Relaxed surfaces of SbCd2Br2 (P21)

Miller indices refer to the conventional cell with roughly a = 8.3 Å, b = 10.0 Å, c = 8.8 Å, beta = 120.3°. A slab's termination, or an adsorbate's site, needn't be the most stable one. Unless it was free, the lattice is the bulk crystal's, which may come from another functional.

A (011) slab (16 Br, 16 Cd and 8 Sb atoms), relaxed in r2SCAN+rVV10 with the first 15 atoms held:
40
Lattice="8.2915 0 0 3.8311 12.5622 0 0 0 26.3943" pbc="T T F"
Sb 7.544 0.431 11.237
Br 8.655 4.442 11.389
Cd 7.264 9.165 11.569
Br 3.872 2.731 11.806
Cd 1.73 1.237 12.03
Br 9.784 8.542 12.01
Br 7.299 11.678 12.638
Cd 5.672 1.066 13.144
Cd 4.568 6.059 13.25
Br 6.551 7.936 13.989
Cd 8.689 4.814 14.095
Br 3.79 10.826 14.179
Br 1.111 2.155 14.645
Br 6.169 4.224 14.579
Sb 2.42 6.415 14.943
Br 3.023 3.481 7.867
Cd 1.094 1.825 8.138
Br 8.279 6.042 8.061
Br 6.328 12.132 8.337
Cd 8.926 12.474 8.405
Br 9.647 10.012 8.484
Sb 6.809 1.943 8.943
Cd 2.119 5.651 9.503
Sb 5.47 8.812 9.519
Cd 6.431 4.653 9.566
Sb 4.548 6.356 10.521
Cd 3.33 10.214 10.561
Cd 6.111 10.362 15.391
Cd 10.17 9.167 15.491
Sb 5.327 0.612 15.823
Cd 3.316 2.266 16.597
Sb 8.371 10.717 16.917
Cd 7.643 1.411 16.97
Sb 3.16 4.98 17.276
Br 4.191 9.298 17.51
Cd 5.054 6.854 17.807
Br 1.567 0.884 18.2
Cd 8.956 5.36 18.217
Br 6.995 3.684 18.449
Br 7.477 7.517 18.508

A (10-2) slab (24 Br, 24 Cd and 12 Sb atoms), relaxed in r2SCAN+rVV10:
60
Lattice="9.9818 0 0 0 14.3223 0 0 0 27.2587" pbc="T T F"
Br 8.182 11.526 7.322
Br 6.931 4.254 7.358
Cd 7.853 6.583 8.339
Cd 7.26 13.813 8.403
Br 0.265 5.542 8.534
Br 4.832 12.816 8.48
Sb 3.636 6.795 8.556
Sb 1.466 14.055 8.687
Cd 6.349 10.651 9.038
Cd 8.637 3.436 9.229
Sb 5.956 8.031 9.568
Sb 9.108 0.84 9.802
Br 9.791 9.397 10.066
Cd 1.093 11.742 10.102
Cd 3.976 4.642 10.201
Br 5.358 2.338 10.251
Cd 1.955 7.69 10.551
Cd 3.07 0.713 10.712
Br 3.22 10.302 11.187
Br 1.899 3.263 11.378
Br 7.013 11.634 11.59
Br 8.184 4.702 11.668
Cd 6.965 7.414 12.055
Cd 8.06 14.239 12.203
Br 4.781 5.653 12.848
Br 0.407 12.741 12.869
Cd 4.599 11.621 13.091
Sb 1.319 6.973 13.192
Cd 6.345 3.518 13.328
Sb 3.833 14.203 13.27
Cd 1.354 4.359 13.931
Sb 8.824 7.997 13.988
Sb 6.31 0.904 14.067
Cd 9.59 10.578 14.168
Br 9.772 2.224 14.41
Br 5.398 9.458 14.39
Cd 3.069 7.96 15.056
Cd 1.974 0.463 15.203
Br 3.193 3.175 15.591
Br 2.022 10.565 15.669
Br 6.89 4.614 15.88
Br 8.211 11.897 16.072
Cd 8.061 7.164 16.547
Cd 6.946 0.187 16.708
Br 0.367 5.539 17.007
Cd 8.967 3.235 17.057
Cd 6.084 10.457 17.157
Br 4.8 12.802 17.192
Sb 4.117 7.036 17.457
Sb 0.965 14.168 17.691
Cd 3.646 4.441 18.03
Cd 1.358 11.548 18.221
Sb 6.457 8.144 18.572
Sb 8.627 1.082 18.703
Br 5.256 2.335 18.725
Br 9.823 9.383 18.779
Cd 2.862 1.294 18.919
Cd 2.269 8.386 18.855
Br 1.941 3.623 19.9
Br 3.191 10.673 19.937

A (001) slab (16 Br, 16 Cd and 8 Sb atoms), relaxed in r2SCAN+rVV10:
40
Lattice="8.2915 0 0 0 9.9818 0 0 0 29.0026" pbc="T T F"
Br 2.227 9.922 6.569
Sb 0.891 3.561 7.985
Cd 2.538 8.095 8.203
Br 4.317 2.363 8.443
Cd 6.579 3.557 8.669
Br 5.434 8.21 9.028
Sb 1.284 5.995 9.391
Cd 4.839 0.561 10.386
Cd 0.834 2.077 10.358
Br 2.338 9.629 10.727
Cd 7.433 7.142 10.755
Br 5.832 4.865 11.099
Cd 3.145 5.323 11.226
Sb 6.935 1.291 11.973
Br 2.707 2.896 12.344
Sb 7.513 8.738 13.014
Br 3.45 6.75 13.486
Cd 6.439 3.053 14.042
Cd 1.757 8.892 14.018
Br 8.253 5.188 14.098
Br 3.869 0.197 14.905
Cd 2.074 3.902 14.985
Cd 5.684 8.044 14.961
Br 0.381 1.759 15.516
Sb 4.609 3.747 15.989
Br 1.124 7.887 16.659
Sb 5.187 6.282 17.03
Cd 0.686 0.332 17.776
Br 6.291 9.856 17.904
Cd 4.69 2.151 18.248
Br 1.493 4.638 18.276
Cd 7.284 5.551 18.616
Cd 2.997 7.067 18.645
Sb 2.547 1.004 19.612
Br 6.688 3.219 19.974
Cd 5.544 8.548 20.334
Br 7.806 7.354 20.56
Cd 1.293 3.105 20.8
Sb 2.94 8.552 21.018
Br 1.604 4.932 22.433

A (011) slab (24 Br, 24 Cd and 12 Sb atoms), relaxed in r2SCAN+rVV10 with the first 26 atoms held:
60
Lattice="8.2915 0 0 3.8311 12.5622 0 0 0 32.4547" pbc="T T F"
Br 7.299 11.678 12.638
Cd 5.672 1.066 13.144
Cd 4.568 6.059 13.25
Br 6.551 7.936 13.989
Cd 8.689 4.814 14.095
Br 3.79 10.826 14.179
Br 1.111 2.155 14.645
Br 6.169 4.224 14.579
Sb 2.42 6.415 14.943
Cd 10.282 9.097 15.434
Cd 5.932 10.217 15.562
Sb 5.243 0.835 15.861
Sb 8.409 10.771 16.548
Cd 3.095 2.375 16.649
Sb 3.084 5.062 17.297
Br 4.194 9.073 17.45
Cd 7.264 1.233 17.629
Br 7.703 7.362 17.866
Br 1.493 0.611 18.07
Cd 5.561 5.868 18.09
Br 7.299 3.746 18.698
Cd 9.503 5.697 19.204
Cd 8.399 10.69 19.311
Br 6.551 0.004 20.049
Br 3.79 2.895 20.24
Cd 4.229 9.444 20.155
Br 3.021 3.376 7.83
Br 8.299 5.962 8.086
Cd 1.086 1.729 8.152
Br 6.323 12.044 8.295
Cd 8.907 12.429 8.42
Br 9.611 9.955 8.455
Sb 6.816 1.864 8.992
Sb 5.42 8.728 9.43
Cd 2.165 5.516 9.471
Cd 6.476 4.576 9.624
Sb 4.559 6.283 10.515
Cd 3.295 10.131 10.507
Sb 7.557 0.321 11.266
Br 8.728 4.364 11.415
Cd 7.184 9.119 11.471
Br 3.869 2.707 11.802
Cd 1.724 1.182 12.105
Br 9.765 8.664 12.086
Br 10.001 8.825 20.611
Br 5.063 6.832 20.822
Sb 6.214 11.136 20.978
Cd 6.134 2.474 21.436
Cd 1.913 1.308 21.66
Sb 9.208 5.281 21.909
Cd 7.243 6.965 22.745
Sb 8.355 2.848 23.019
Cd 3.265 6.06 23.025
Sb 7.001 9.702 23.305
Br 4.208 1.442 23.604
Cd 8.894 11.55 23.906
Br 5.458 5.599 24.341
Cd 4.511 10.047 24.281
Br 2.558 8.357 24.462
Br 11.314 12.195 24.635

A (001) slab (24 Br, 24 Cd and 12 Sb atoms), relaxed in r2SCAN+rVV10 with the first 26 atoms held:
60
Lattice="8.2915 0 0 0 9.9818 0 0 0 36.6297" pbc="T T F"
Cd 6.451 3.063 14.036
Br 8.251 5.199 14.088
Cd 1.73 8.866 14.186
Cd 2.101 3.876 14.817
Br 3.872 0.208 14.914
Cd 5.672 8.054 14.967
Br 0.363 1.82 15.622
Sb 4.578 3.716 15.937
Br 1.111 8.008 16.821
Sb 5.243 6.221 16.985
Cd 0.398 0.473 17.997
Br 6.169 9.692 18.025
Cd 4.568 1.975 18.083
Cd 3.095 6.966 18.547
Br 1.493 4.701 18.605
Cd 7.264 5.464 18.632
Sb 2.42 1.23 19.644
Br 6.551 3.017 19.809
Sb 3.084 8.707 20.693
Br 7.299 6.811 21.007
Cd 1.99 3.063 21.663
Br 3.79 5.199 21.715
Cd 5.561 8.866 21.813
Cd 5.932 3.876 22.444
Br 7.703 0.208 22.541
Cd 1.211 8.054 22.594
Br 2.536 9.813 6.415
Sb 0.843 3.584 7.961
Cd 2.544 8.059 8.138
Br 4.279 2.405 8.515
Cd 6.546 3.593 8.691
Br 5.483 8.194 9.078
Sb 1.288 5.997 9.382
Cd 0.793 2.061 10.314
Cd 4.827 0.539 10.409
Br 2.306 9.624 10.636
Cd 7.471 7.161 10.787
Br 5.853 4.881 11.144
Cd 3.182 5.343 11.191
Sb 6.938 1.28 11.984
Br 2.704 2.878 12.267
Sb 7.539 8.745 13.052
Br 3.428 6.766 13.479
Br 4.234 1.775 23.151
Sb 0.124 3.754 23.578
Br 4.958 7.869 24.363
Sb 0.724 6.271 24.645
Cd 4.48 0.352 25.438
Br 1.809 9.872 25.486
Cd 0.191 2.17 25.843
Br 5.356 4.633 25.994
Cd 2.835 5.53 26.221
Cd 6.87 7.052 26.316
Sb 6.375 1.006 27.247
Br 2.18 3.203 27.552
Cd 1.116 8.584 27.939
Br 3.383 7.396 28.115
Cd 5.118 3.068 28.491
Sb 6.819 8.575 28.669
Br 5.127 4.822 30.215
